Relaxed surfaces of TmRu3B2 (P6/mmm)

Miller indices refer to the conventional cell with roughly a = 5.5 Å, c = 3.0 Å. A slab's termination, or an adsorbate's site, needn't be the most stable one. Unless it was free, the lattice is the bulk crystal's, which may come from another functional.

A (10-10) slab with H added as an adsorbate (B8HRu12Tm4), relaxed in RPBE with the first 12 atoms held:
25
Lattice="-6.077 0 0 -3.0385 -5.509 0 0 0 23.2515" pbc="T T F"
B -3.039 0 6.89
B 0 0 6.89
Ru -7.596 -4.116 7.175
Ru -4.558 -4.116 7.175
Ru -4.558 -1.393 7.175
Ru -1.519 -1.393 7.175
B -6.077 -2.754 8
B -3.039 -2.754 8
Ru -4.558 -2.754 9.581
Ru -1.519 -2.754 9.581
Tm -3.039 0 9.581
Tm 0 0 9.581
B -6.08 -2.762 11.181
B -3.035 -2.763 11.181
Ru -7.596 -4.192 11.907
Ru -4.557 -4.186 11.924
Ru -4.557 -1.323 11.917
Ru -1.519 -1.332 11.948
B -6.069 -0.034 12.993
B -3.046 -0.034 12.993
Tm -6.089 -2.765 13.94
Tm -3.026 -2.764 13.94
Ru -4.557 -5.467 14.415
Ru -7.596 -5.4 14.423
H -7.597 -3.946 15.435

A (10-10) slab with H added as an adsorbate (B8HRu12Tm4), relaxed in RPBE with the first 12 atoms held:
25
Lattice="-6.077 0 0 -3.0385 -5.509 0 0 0 23.2515" pbc="T T F"
B -3.039 0 6.89
B 0 0 6.89
Ru -7.596 -4.116 7.175
Ru -4.558 -4.116 7.175
Ru -4.558 -1.393 7.175
Ru -1.519 -1.393 7.175
B -6.077 -2.754 8
B -3.039 -2.754 8
Ru -4.558 -2.754 9.581
Ru -1.519 -2.754 9.581
Tm -3.039 0 9.581
Tm 0 0 9.581
B -6.077 -2.761 11.18
B -3.039 -2.78 11.179
Ru -7.587 -4.188 11.919
Ru -4.567 -4.188 11.919
Ru -4.544 -1.336 11.928
Ru -1.533 -1.336 11.928
B -6.077 -0.032 12.898
B -3.039 -0.035 13.027
Tm -6.077 -2.876 13.928
Tm -3.039 -2.642 13.957
Ru -7.735 -5.456 14.423
Ru -4.419 -5.456 14.423
H -3.039 -4.815 15.539

A (10-10) slab with H added as an adsorbate (B8HRu12Tm4), relaxed in RPBE with the first 12 atoms held:
25
Lattice="-6.077 0 0 -3.0385 -5.509 0 0 0 23.2515" pbc="T T F"
B -3.039 0 6.89
B 0 0 6.89
Ru -7.596 -4.116 7.175
Ru -4.558 -4.116 7.175
Ru -4.558 -1.393 7.175
Ru -1.519 -1.393 7.175
B -6.077 -2.754 8
B -3.039 -2.754 8
Ru -4.558 -2.754 9.581
Ru -1.519 -2.754 9.581
Tm -3.039 0 9.581
Tm 0 0 9.581
B -6.077 -2.754 11.186
B -3.039 -2.754 11.186
Ru -7.596 -4.19 11.916
Ru -4.558 -4.179 11.935
Ru -4.558 -1.319 11.916
Ru -1.519 -1.33 11.935
B -3.025 0 13.018
B -0.013 0 13.018
Tm -6.077 -2.754 13.934
Tm -3.039 -2.754 13.934
Ru -4.558 0 14.428
Ru -1.519 0 14.445
H -4.558 0 16.107

A (10-10) slab with NH2 added as an adsorbate (B8H2NRu12Tm4), relaxed in RPBE with the first 12 atoms held:
27
Lattice="-6.077 0 0 -3.0385 -5.509 0 0 0 23.2515" pbc="T T F"
B -3.039 0 6.89
B 0 0 6.89
Ru -7.596 -4.116 7.175
Ru -4.558 -4.116 7.175
Ru -4.558 -1.393 7.175
Ru -1.519 -1.393 7.175
B -6.077 -2.754 8
B -3.039 -2.754 8
Ru -4.558 -2.754 9.581
Ru -1.519 -2.754 9.581
Tm -3.039 0 9.581
Tm 0 0 9.581
B -3.038 -2.763 11.182
B -6.077 -2.746 11.182
Ru -7.598 -4.179 11.93
Ru -4.556 -4.179 11.93
Ru -4.56 -1.33 11.93
Ru -1.517 -1.33 11.93
B 0 0 12.877
B -3.039 0 13.042
Tm -6.077 -3.02 13.946
Tm -3.039 -2.489 13.946
Ru -4.74 0 14.45
Ru -1.337 0 14.45
N 0 0 16.134
H -3.039 -4.697 16.754
H -6.076 -0.812 16.754

A (10-10) slab with NH2 added as an adsorbate (B8H2NRu12Tm4), relaxed in RPBE with the first 12 atoms held:
27
Lattice="-6.077 0 0 -3.0385 -5.509 0 0 0 23.2515" pbc="T T F"
B -3.039 0 6.89
B 0 0 6.89
Ru -7.596 -4.116 7.175
Ru -4.558 -4.116 7.175
Ru -4.558 -1.393 7.175
Ru -1.519 -1.393 7.175
B -6.077 -2.754 8
B -3.039 -2.754 8
Ru -4.558 -2.754 9.581
Ru -1.519 -2.754 9.581
Tm -3.039 0 9.581
Tm 0 0 9.581
B -6.078 -2.769 11.187
B -3.038 -2.769 11.186
Ru -7.597 -4.183 11.933
Ru -4.558 -4.176 11.931
Ru -4.558 -1.322 11.896
Ru -1.519 -1.326 11.936
B -6.069 -0.042 12.988
B -3.048 -0.042 12.988
Tm -6.094 -2.722 13.972
Tm -3.023 -2.72 13.971
Ru -7.597 -5.453 14.415
Ru -4.558 -5.446 14.402
N -7.596 -3.723 15.753
H -6.792 -3.706 16.396
H -2.324 -3.705 16.395

A (10-10) slab with NH2 added as an adsorbate (B8H2NRu12Tm4), relaxed in RPBE with the first 12 atoms held:
27
Lattice="-6.077 0 0 -3.0385 -5.509 0 0 0 23.2515" pbc="T T F"
B -3.039 0 6.89
B 0 0 6.89
Ru -7.596 -4.116 7.175
Ru -4.558 -4.116 7.175
Ru -4.558 -1.393 7.175
Ru -1.519 -1.393 7.175
B -6.077 -2.754 8
B -3.039 -2.754 8
Ru -4.558 -2.754 9.581
Ru -1.519 -2.754 9.581
Tm -3.039 0 9.581
Tm 0 0 9.581
B -6.077 -2.755 11.18
B -3.038 -2.755 11.18
Ru -7.596 -4.188 11.931
Ru -4.558 -4.182 11.933
Ru -4.558 -1.32 11.93
Ru -1.519 -1.326 11.933
B -6.067 0 13.019
B -3.049 0 13.019
Tm -6.077 -2.752 13.907
Tm -3.039 -2.752 13.907
Ru -4.558 -5.507 14.424
Ru -7.596 -5.505 14.481
N -7.596 -5.477 16.457
H -8.425 -5.469 17.051
H -6.767 -5.469 17.051
